Relaxed structures from a DFT study of the etch step *Mo + *OH + HF(g) → *Mo-F + H2O(g) (HF turning OH into H2O; once the site has reacted with 1 HF) on Mo(110), with half a layer of O in threefold hollows (2×1)

They can include metastable forms and reference structures, such as a clean host or a free molecule. Learned potentials proposed many of the starting structures, and made any amorphous part.

A slab (FHMo64O8), relaxed in r2SCAN+rVV10 with the first 32 atoms held:
74
Lattice="10.8912 0 0 -3.6304 10.2683 0 0 0 22.5" pbc="T T F"
Mo 0.908 1.284 6
Mo 3.63 1.284 6
Mo 6.353 1.284 6
Mo 9.076 1.284 6
Mo 0 3.851 6
Mo 2.723 3.851 6
Mo 5.446 3.851 6
Mo 8.168 3.851 6
Mo -0.908 6.418 6
Mo 1.815 6.418 6
Mo 4.538 6.418 6
Mo 7.261 6.418 6
Mo -1.815 8.985 6
Mo 0.908 8.985 6
Mo 3.63 8.985 6
Mo 6.353 8.985 6
Mo 0 0 8.223
Mo 2.723 0 8.223
Mo 5.446 0 8.223
Mo 8.168 0 8.223
Mo -0.908 2.567 8.223
Mo 1.815 2.567 8.223
Mo 4.538 2.567 8.223
Mo 7.261 2.567 8.223
Mo -1.815 5.134 8.223
Mo 0.908 5.134 8.223
Mo 3.63 5.134 8.223
Mo 6.353 5.134 8.223
Mo -2.723 7.701 8.223
Mo 0 7.701 8.223
Mo 2.723 7.701 8.223
Mo 5.446 7.701 8.223
Mo 3.617 1.3 10.438
Mo 9.055 1.3 10.421
Mo 2.703 3.862 10.434
Mo 8.15 3.869 10.424
Mo 1.807 6.435 10.448
Mo 7.239 6.433 10.423
Mo 0.891 8.999 10.426
Mo 6.34 9.007 10.425
Mo 0.902 1.292 10.481
Mo 6.352 1.29 10.483
Mo -0.012 3.849 10.469
Mo 5.436 3.864 10.488
Mo -0.911 6.427 10.471
Mo 4.523 6.425 10.518
Mo -1.821 8.996 10.479
Mo 3.622 8.996 10.486
Mo 5.346 0.034 12.63
Mo 10.781 0.097 12.631
Mo 4.427 2.696 12.639
Mo 9.877 2.655 12.615
Mo 8.953 5.24 12.617
Mo 8.048 7.783 12.638
Mo 1.816 2.537 12.693
Mo 7.278 2.533 12.694
Mo 0.889 5.108 12.677
Mo 3.512 5.132 12.662
Mo 6.4 5.101 12.694
Mo -0.03 7.696 12.665
Mo 5.466 7.697 12.676
Mo 2.578 7.814 12.662
Mo 4.555 10.237 12.692
Mo -0.882 10.251 12.699
O 1.302 0.914 13.81
O 6.741 0.908 13.801
O 0.399 3.468 13.818
O 5.88 3.482 13.828
O -0.511 6.062 13.795
O -1.438 8.632 13.812
O 4.087 8.621 13.833
O 5.024 6.035 13.983
F 2.405 6.033 14.201
H 4.895 6.083 14.939

A slab (FHMo64O8), relaxed in r2SCAN+rVV10 with the first 32 atoms held:
74
Lattice="10.8912 0 0 -3.6304 10.2683 0 0 0 22.5" pbc="T T F"
Mo 0.908 1.284 6
Mo 3.63 1.284 6
Mo 6.353 1.284 6
Mo 9.076 1.284 6
Mo 0 3.851 6
Mo 2.723 3.851 6
Mo 5.446 3.851 6
Mo 8.168 3.851 6
Mo -0.908 6.418 6
Mo 1.815 6.418 6
Mo 4.538 6.418 6
Mo 7.261 6.418 6
Mo -1.815 8.985 6
Mo 0.908 8.985 6
Mo 3.63 8.985 6
Mo 6.353 8.985 6
Mo 0 0 8.223
Mo 2.723 0 8.223
Mo 5.446 0 8.223
Mo 8.168 0 8.223
Mo -0.908 2.567 8.223
Mo 1.815 2.567 8.223
Mo 4.538 2.567 8.223
Mo 7.261 2.567 8.223
Mo -1.815 5.134 8.223
Mo 0.908 5.134 8.223
Mo 3.63 5.134 8.223
Mo 6.353 5.134 8.223
Mo -2.723 7.701 8.223
Mo 0 7.701 8.223
Mo 2.723 7.701 8.223
Mo 5.446 7.701 8.223
Mo 3.611 1.295 10.437
Mo 9.06 1.297 10.421
Mo 8.147 3.866 10.422
Mo 1.795 6.434 10.421
Mo 7.24 6.439 10.433
Mo 0.9 9.003 10.439
Mo 6.337 9.002 10.42
Mo 0.901 1.284 10.471
Mo 6.345 1.292 10.481
Mo -0.009 3.858 10.47
Mo 2.714 3.864 10.456
Mo 5.427 3.866 10.509
Mo -0.916 6.429 10.476
Mo 4.531 6.428 10.502
Mo -1.822 8.994 10.485
Mo 3.626 8.991 10.48
Mo 5.333 0.134 12.637
Mo 10.792 0.1 12.619
Mo 9.877 2.665 12.613
Mo 8.937 5.22 12.63
Mo 2.63 7.726 12.633
Mo 8.051 7.799 12.64
Mo 1.789 2.54 12.684
Mo 7.281 2.546 12.677
Mo 4.467 2.578 12.673
Mo 0.874 5.133 12.666
Mo 6.382 5.101 12.697
Mo 3.414 5.241 12.681
Mo 0.013 7.69 12.69
Mo 5.466 7.696 12.676
Mo -0.9 10.245 12.695
Mo 4.563 10.229 12.69
O 1.31 0.903 13.826
O 6.797 0.913 13.81
O 0.392 3.504 13.802
O 5.911 3.479 13.823
O -0.538 6.063 13.804
O -1.421 8.618 13.815
O 4.03 8.603 13.812
O 5.002 6.034 14.013
F 3.305 3.557 14.16
H 4.993 6.011 14.977

A slab (F2H2Mo64O8), relaxed in r2SCAN+rVV10 with the first 32 atoms held:
76
Lattice="10.8912 0 0 -3.6304 10.2683 0 0 0 22.5" pbc="T T F"
Mo 0.908 1.284 6
Mo 3.63 1.284 6
Mo 6.353 1.284 6
Mo 9.076 1.284 6
Mo 0 3.851 6
Mo 2.723 3.851 6
Mo 5.446 3.851 6
Mo 8.168 3.851 6
Mo -0.908 6.418 6
Mo 1.815 6.418 6
Mo 4.538 6.418 6
Mo 7.261 6.418 6
Mo -1.815 8.985 6
Mo 0.908 8.985 6
Mo 3.63 8.985 6
Mo 6.353 8.985 6
Mo 0 0 8.223
Mo 2.723 0 8.223
Mo 5.446 0 8.223
Mo 8.168 0 8.223
Mo -0.908 2.567 8.223
Mo 1.815 2.567 8.223
Mo 4.538 2.567 8.223
Mo 7.261 2.567 8.223
Mo -1.815 5.134 8.223
Mo 0.908 5.134 8.223
Mo 3.63 5.134 8.223
Mo 6.353 5.134 8.223
Mo -2.723 7.701 8.223
Mo 0 7.701 8.223
Mo 2.723 7.701 8.223
Mo 5.446 7.701 8.223
Mo 3.618 1.3 10.439
Mo 9.055 1.301 10.42
Mo 2.703 3.861 10.431
Mo 8.151 3.867 10.423
Mo 1.807 6.436 10.449
Mo 7.239 6.435 10.422
Mo 0.891 8.998 10.427
Mo 6.339 9.007 10.428
Mo 0.901 1.291 10.482
Mo 6.352 1.292 10.485
Mo -0.01 3.85 10.47
Mo 5.437 3.862 10.489
Mo -0.913 6.426 10.47
Mo 4.521 6.427 10.517
Mo -1.822 8.996 10.479
Mo 3.623 8.998 10.486
Mo 5.349 0.03 12.633
Mo 10.778 0.098 12.631
Mo 4.417 2.699 12.637
Mo 9.875 2.652 12.616
Mo 8.954 5.243 12.616
Mo 8.046 7.776 12.642
Mo 1.823 2.537 12.696
Mo 7.28 2.536 12.699
Mo 0.883 5.106 12.674
Mo 3.518 5.133 12.658
Mo 6.39 5.105 12.673
Mo -0.032 7.697 12.664
Mo 5.465 7.694 12.685
Mo 2.573 7.816 12.669
Mo 4.553 10.237 12.692
Mo -0.884 10.25 12.699
O 1.3 0.914 13.808
O 6.737 0.909 13.8
O 0.397 3.464 13.814
O -0.51 6.064 13.795
O -1.445 8.633 13.809
O 4.085 8.629 13.83
O 5.889 3.473 13.876
O 5.035 6.026 13.964
F 2.406 6.073 14.171
H 5.015 5.833 14.93
H 5.578 3.98 15.333
F 5.303 4.554 16.059

A slab (F2H2Mo64O8), relaxed in r2SCAN+rVV10 with the first 32 atoms held:
76
Lattice="10.8912 0 0 -3.6304 10.2683 0 0 0 22.5" pbc="T T F"
Mo 0.908 1.284 6
Mo 3.63 1.284 6
Mo 6.353 1.284 6
Mo 9.076 1.284 6
Mo 0 3.851 6
Mo 2.723 3.851 6
Mo 5.446 3.851 6
Mo 8.168 3.851 6
Mo -0.908 6.418 6
Mo 1.815 6.418 6
Mo 4.538 6.418 6
Mo 7.261 6.418 6
Mo -1.815 8.985 6
Mo 0.908 8.985 6
Mo 3.63 8.985 6
Mo 6.353 8.985 6
Mo 0 0 8.223
Mo 2.723 0 8.223
Mo 5.446 0 8.223
Mo 8.168 0 8.223
Mo -0.908 2.567 8.223
Mo 1.815 2.567 8.223
Mo 4.538 2.567 8.223
Mo 7.261 2.567 8.223
Mo -1.815 5.134 8.223
Mo 0.908 5.134 8.223
Mo 3.63 5.134 8.223
Mo 6.353 5.134 8.223
Mo -2.723 7.701 8.223
Mo 0 7.701 8.223
Mo 2.723 7.701 8.223
Mo 5.446 7.701 8.223
Mo 3.614 1.303 10.429
Mo 9.061 1.297 10.419
Mo 8.145 3.863 10.418
Mo 1.795 6.431 10.419
Mo 7.246 6.443 10.443
Mo 0.9 9.005 10.436
Mo 6.344 8.998 10.422
Mo 0.902 1.285 10.47
Mo 6.345 1.291 10.481
Mo -0.011 3.858 10.471
Mo 2.712 3.867 10.459
Mo 5.43 3.868 10.509
Mo -0.92 6.436 10.482
Mo 4.531 6.426 10.501
Mo -1.821 8.994 10.493
Mo 3.626 8.991 10.476
Mo 5.339 0.136 12.631
Mo 10.798 0.093 12.605
Mo 9.875 2.665 12.614
Mo 8.937 5.198 12.627
Mo 2.614 7.724 12.632
Mo 1.787 2.538 12.686
Mo 7.283 2.54 12.676
Mo 4.464 2.575 12.67
Mo 0.868 5.135 12.668
Mo 6.374 5.086 12.688
Mo 3.408 5.234 12.689
Mo 0.019 7.688 12.685
Mo 5.44 7.687 12.654
Mo 8.011 7.765 12.687
Mo 4.567 10.224 12.687
Mo -0.894 10.258 12.684
O 1.314 0.897 13.824
O 6.801 0.908 13.808
O 0.392 3.504 13.805
O 5.907 3.47 13.82
O -0.554 6.062 13.805
O 4.028 8.598 13.805
O -1.319 8.658 13.873
O 5.015 6.037 14.008
F 3.302 3.553 14.162
H -2.225 8.14 14.933
H 5.025 6.04 14.974
F 7.821 7.639 15.078

A slab (F2H2Mo64O8), relaxed in r2SCAN+rVV10 with the first 32 atoms held:
76
Lattice="10.8912 0 0 -3.6304 10.2683 0 0 0 22.5" pbc="T T F"
Mo 0.908 1.284 6
Mo 3.63 1.284 6
Mo 6.353 1.284 6
Mo 9.076 1.284 6
Mo 0 3.851 6
Mo 2.723 3.851 6
Mo 5.446 3.851 6
Mo 8.168 3.851 6
Mo -0.908 6.418 6
Mo 1.815 6.418 6
Mo 4.538 6.418 6
Mo 7.261 6.418 6
Mo -1.815 8.985 6
Mo 0.908 8.985 6
Mo 3.63 8.985 6
Mo 6.353 8.985 6
Mo 0 0 8.223
Mo 2.723 0 8.223
Mo 5.446 0 8.223
Mo 8.168 0 8.223
Mo -0.908 2.567 8.223
Mo 1.815 2.567 8.223
Mo 4.538 2.567 8.223
Mo 7.261 2.567 8.223
Mo -1.815 5.134 8.223
Mo 0.908 5.134 8.223
Mo 3.63 5.134 8.223
Mo 6.353 5.134 8.223
Mo -2.723 7.701 8.223
Mo 0 7.701 8.223
Mo 2.723 7.701 8.223
Mo 5.446 7.701 8.223
Mo 3.617 1.307 10.423
Mo 9.06 1.293 10.427
Mo 2.711 3.858 10.445
Mo 8.131 3.864 10.429
Mo 1.789 6.434 10.391
Mo 0.911 8.998 10.436
Mo 0.9 1.283 10.472
Mo 6.344 1.289 10.483
Mo -0.014 3.857 10.468
Mo 5.437 3.854 10.497
Mo -0.925 6.442 10.479
Mo 4.541 6.42 10.493
Mo 7.245 6.447 10.451
Mo -1.812 8.999 10.485
Mo 3.634 8.983 10.477
Mo 6.353 8.987 10.452
Mo 3.403 5.166 12.547
Mo 5.35 0.118 12.613
Mo 10.816 0.1 12.618
Mo 9.873 2.651 12.621
Mo 8.919 5.21 12.604
Mo 2.669 7.665 12.644
Mo 1.788 2.525 12.681
Mo 4.468 2.599 12.682
Mo 7.275 2.553 12.68
Mo 0.859 5.112 12.653
Mo 6.387 5.137 12.748
Mo 5.426 7.644 12.659
Mo 0.045 7.68 12.669
Mo 4.577 10.226 12.691
Mo -0.871 10.266 12.668
Mo 8.079 7.795 12.765
O 1.333 0.888 13.833
O 6.8 0.915 13.799
O 0.374 3.489 13.797
O 5.891 3.498 13.836
O -0.547 6.044 13.779
O 4.029 8.601 13.803
O -1.27 8.686 13.813
F 3.336 3.617 14.162
O 5.77 6.343 14.449
H 6.808 6.946 14.921
F 7.704 7.508 14.935
H 5.04 6.125 15.041

A slab (F2Mo64O7), relaxed in r2SCAN+rVV10 with the first 32 atoms held:
73
Lattice="10.8912 0 0 -3.6304 10.2683 0 0 0 22.5" pbc="T T F"
Mo 0.908 1.284 6
Mo 3.63 1.284 6
Mo 6.353 1.284 6
Mo 9.076 1.284 6
Mo 0 3.851 6
Mo 2.723 3.851 6
Mo 5.446 3.851 6
Mo 8.168 3.851 6
Mo -0.908 6.418 6
Mo 1.815 6.418 6
Mo 4.538 6.418 6
Mo 7.261 6.418 6
Mo -1.815 8.985 6
Mo 0.908 8.985 6
Mo 3.63 8.985 6
Mo 6.353 8.985 6
Mo 0 0 8.223
Mo 2.723 0 8.223
Mo 5.446 0 8.223
Mo 8.168 0 8.223
Mo -0.908 2.567 8.223
Mo 1.815 2.567 8.223
Mo 4.538 2.567 8.223
Mo 7.261 2.567 8.223
Mo -1.815 5.134 8.223
Mo 0.908 5.134 8.223
Mo 3.63 5.134 8.223
Mo 6.353 5.134 8.223
Mo -2.723 7.701 8.223
Mo 0 7.701 8.223
Mo 2.723 7.701 8.223
Mo 5.446 7.701 8.223
Mo 3.61 1.299 10.437
Mo 9.055 1.297 10.424
Mo 2.718 3.855 10.446
Mo 8.149 3.877 10.438
Mo 1.799 6.434 10.405
Mo 7.24 6.433 10.42
Mo 0.906 8.994 10.442
Mo 0.895 1.282 10.466
Mo 6.344 1.298 10.479
Mo -0.004 3.857 10.474
Mo 5.438 3.857 10.487
Mo -0.909 6.433 10.475
Mo 4.521 6.417 10.463
Mo -1.827 8.996 10.501
Mo 3.619 8.99 10.477
Mo 6.337 8.986 10.48
Mo 5.321 0.119 12.63
Mo 9.891 2.626 12.628
Mo 3.448 5.2 12.576
Mo 8.932 5.286 12.63
Mo 5.469 7.69 12.639
Mo 8.144 0.04 12.655
Mo 10.779 0.206 12.678
Mo 1.792 2.523 12.698
Mo 4.455 2.577 12.673
Mo 7.276 2.575 12.682
Mo 0.891 5.123 12.659
Mo 6.323 5.147 12.672
Mo 0.049 7.689 12.678
Mo 2.731 7.683 12.66
Mo 8.1 7.71 12.656
Mo -0.896 10.233 12.695
O 6.755 0.948 13.813
O 0.367 3.501 13.796
O 5.859 3.574 13.799
O -0.493 6.046 13.797
O -1.357 8.595 13.804
O 4.087 8.649 13.787
O 1.376 0.912 13.882
F 3.272 3.509 14.143
F 6.889 8.68 14.088

A slab (F2Mo64O7), relaxed in r2SCAN+rVV10 with the first 32 atoms held:
73
Lattice="10.8912 0 0 -3.6304 10.2683 0 0 0 22.5" pbc="T T F"
Mo 0.91 1.28 6
Mo 3.63 1.28 6
Mo 6.35 1.28 6
Mo 9.08 1.28 6
Mo 0 3.85 6
Mo 2.72 3.85 6
Mo 5.45 3.85 6
Mo 8.17 3.85 6
Mo -0.91 6.42 6
Mo 1.82 6.42 6
Mo 4.54 6.42 6
Mo 7.26 6.42 6
Mo -1.82 8.98 6
Mo 0.91 8.98 6
Mo 3.63 8.98 6
Mo 6.35 8.98 6
Mo 0 0 8.22
Mo 2.72 0 8.22
Mo 5.45 0 8.22
Mo 8.17 0 8.22
Mo 1.82 2.57 8.22
Mo 4.54 2.57 8.22
Mo 7.26 2.57 8.22
Mo 9.981 2.57 8.22
Mo 0.91 5.13 8.22
Mo 3.63 5.13 8.22
Mo 6.35 5.13 8.22
Mo 9.071 5.13 8.22
Mo -2.72 7.7 8.22
Mo 0 7.7 8.22
Mo 2.72 7.7 8.22
Mo 5.45 7.7 8.22
Mo 3.612 1.294 10.432
Mo 9.059 1.297 10.419
Mo 8.144 3.866 10.421
Mo 1.795 6.433 10.414
Mo 7.241 6.436 10.429
Mo 0.903 9.001 10.437
Mo 6.338 8.996 10.422
Mo 0.901 1.283 10.467
Mo 6.346 1.292 10.477
Mo -0.009 3.857 10.468
Mo 2.718 3.866 10.462
Mo 5.429 3.866 10.504
Mo -0.915 6.428 10.472
Mo 4.53 6.427 10.499
Mo -1.821 8.993 10.482
Mo 3.625 8.99 10.476
Mo 5.334 0.133 12.63
Mo 10.796 0.102 12.617
Mo 9.875 2.662 12.61
Mo 8.932 5.22 12.626
Mo 2.641 7.711 12.632
Mo 8.059 7.801 12.638
Mo 1.784 2.531 12.683
Mo 4.468 2.57 12.67
Mo 7.277 2.55 12.674
Mo 0.874 5.128 12.661
Mo 6.384 5.112 12.691
Mo 3.405 5.226 12.67
Mo 0.018 7.686 12.684
Mo 5.472 7.703 12.659
Mo -0.898 10.244 12.692
Mo 4.563 10.229 12.686
O 1.311 0.897 13.827
O 6.802 0.915 13.803
O 0.388 3.501 13.798
O 5.897 3.495 13.805
O -0.539 6.058 13.795
O -1.414 8.616 13.81
O 4.038 8.593 13.797
F 3.291 3.542 14.141
F 5.029 6.036 14.057

A slab (F2Mo64O7), relaxed in r2SCAN+rVV10 with the first 32 atoms held:
73
Lattice="10.8912 0 0 -3.6304 10.2683 0 0 0 22.5" pbc="T T F"
Mo 0.91 1.28 6
Mo 3.63 1.28 6
Mo 6.35 1.28 6
Mo 9.08 1.28 6
Mo 0 3.85 6
Mo 2.72 3.85 6
Mo 5.45 3.85 6
Mo 8.17 3.85 6
Mo -0.91 6.42 6
Mo 1.82 6.42 6
Mo 4.54 6.42 6
Mo 7.26 6.42 6
Mo -1.82 8.98 6
Mo 0.91 8.98 6
Mo 3.63 8.98 6
Mo 6.35 8.98 6
Mo 0 0 8.22
Mo 2.72 0 8.22
Mo 5.45 0 8.22
Mo 8.17 0 8.22
Mo 1.82 2.57 8.22
Mo 4.54 2.57 8.22
Mo 7.26 2.57 8.22
Mo 9.981 2.57 8.22
Mo 0.91 5.13 8.22
Mo 3.63 5.13 8.22
Mo 6.35 5.13 8.22
Mo 9.071 5.13 8.22
Mo -2.72 7.7 8.22
Mo 0 7.7 8.22
Mo 2.72 7.7 8.22
Mo 5.45 7.7 8.22
Mo 3.617 1.298 10.433
Mo 9.054 1.302 10.418
Mo 2.708 3.861 10.437
Mo 8.149 3.87 10.424
Mo 1.807 6.437 10.441
Mo 7.238 6.433 10.417
Mo 0.894 8.996 10.424
Mo 6.341 9.004 10.428
Mo 0.903 1.292 10.48
Mo 6.351 1.291 10.479
Mo -0.009 3.851 10.469
Mo 5.437 3.864 10.483
Mo -0.912 6.425 10.466
Mo 4.52 6.426 10.514
Mo -1.821 8.994 10.478
Mo 3.622 8.998 10.479
Mo 5.348 0.03 12.625
Mo 10.781 0.101 12.631
Mo 9.874 2.646 12.613
Mo 4.428 2.682 12.636
Mo 3.507 5.128 12.636
Mo 8.943 5.248 12.609
Mo 8.054 7.78 12.64
Mo 1.817 2.528 12.694
Mo 7.274 2.54 12.691
Mo 0.889 5.097 12.669
Mo 6.394 5.116 12.68
Mo -0.028 7.691 12.658
Mo 5.471 7.705 12.661
Mo 2.586 7.801 12.668
Mo -0.881 10.248 12.695
Mo 4.552 10.239 12.686
O 1.303 0.909 13.81
O 6.741 0.914 13.793
O 0.392 3.459 13.811
O 5.86 3.504 13.809
O -0.502 6.053 13.786
O -1.435 8.629 13.808
O 4.097 8.62 13.819
F 5.07 6.041 14.045
F 2.453 6.1 14.163

A slab (F2Mo64O7), relaxed in r2SCAN+rVV10 with the first 32 atoms held:
73
Lattice="10.8912 0 0 -3.6304 10.2683 0 0 0 22.5" pbc="T T F"
Mo 0.908 1.284 6
Mo 3.63 1.284 6
Mo 6.353 1.284 6
Mo 9.076 1.284 6
Mo 0 3.851 6
Mo 2.723 3.851 6
Mo 5.446 3.851 6
Mo 8.168 3.851 6
Mo -0.908 6.418 6
Mo 1.815 6.418 6
Mo 4.538 6.418 6
Mo 7.261 6.418 6
Mo -1.815 8.985 6
Mo 0.908 8.985 6
Mo 3.63 8.985 6
Mo 6.353 8.985 6
Mo 0 0 8.223
Mo 2.723 0 8.223
Mo 5.446 0 8.223
Mo 8.168 0 8.223
Mo -0.908 2.567 8.223
Mo 1.815 2.567 8.223
Mo 4.538 2.567 8.223
Mo 7.261 2.567 8.223
Mo -1.815 5.134 8.223
Mo 0.908 5.134 8.223
Mo 3.63 5.134 8.223
Mo 6.353 5.134 8.223
Mo -2.723 7.701 8.223
Mo 0 7.701 8.223
Mo 2.723 7.701 8.223
Mo 5.446 7.701 8.223
Mo 3.613 1.293 10.427
Mo 9.066 1.301 10.435
Mo 2.719 3.853 10.446
Mo 8.138 3.873 10.436
Mo 1.794 6.432 10.408
Mo 7.25 6.434 10.446
Mo 6.327 8.988 10.432
Mo 0.899 1.279 10.475
Mo 6.347 1.292 10.483
Mo -0.012 3.862 10.469
Mo 5.428 3.852 10.479
Mo -0.919 6.433 10.498
Mo 4.519 6.427 10.465
Mo -1.823 8.998 10.492
Mo 0.906 9 10.452
Mo 3.615 8.995 10.473
Mo 5.344 0.13 12.641
Mo 10.83 0.068 12.632
Mo 9.88 2.712 12.616
Mo 0.875 5.129 12.648
Mo 3.471 5.211 12.573
Mo 5.432 7.714 12.593
Mo 8.207 0.019 12.685
Mo 1.805 2.519 12.681
Mo 4.471 2.596 12.67
Mo 7.272 2.571 12.671
Mo 6.289 5.163 12.663
Mo 8.98 5.155 12.664
Mo 0.031 7.681 12.688
Mo 2.701 7.663 12.664
Mo 8.029 7.851 12.664
Mo -0.882 10.242 12.699
O 1.307 0.889 13.843
O 6.788 0.932 13.812
O 0.428 3.491 13.799
O 5.894 3.543 13.808
O -0.48 6.042 13.803
O -1.368 8.62 13.824
O 4.066 8.634 13.786
F 3.321 3.582 14.133
F 7.769 6.008 14.148
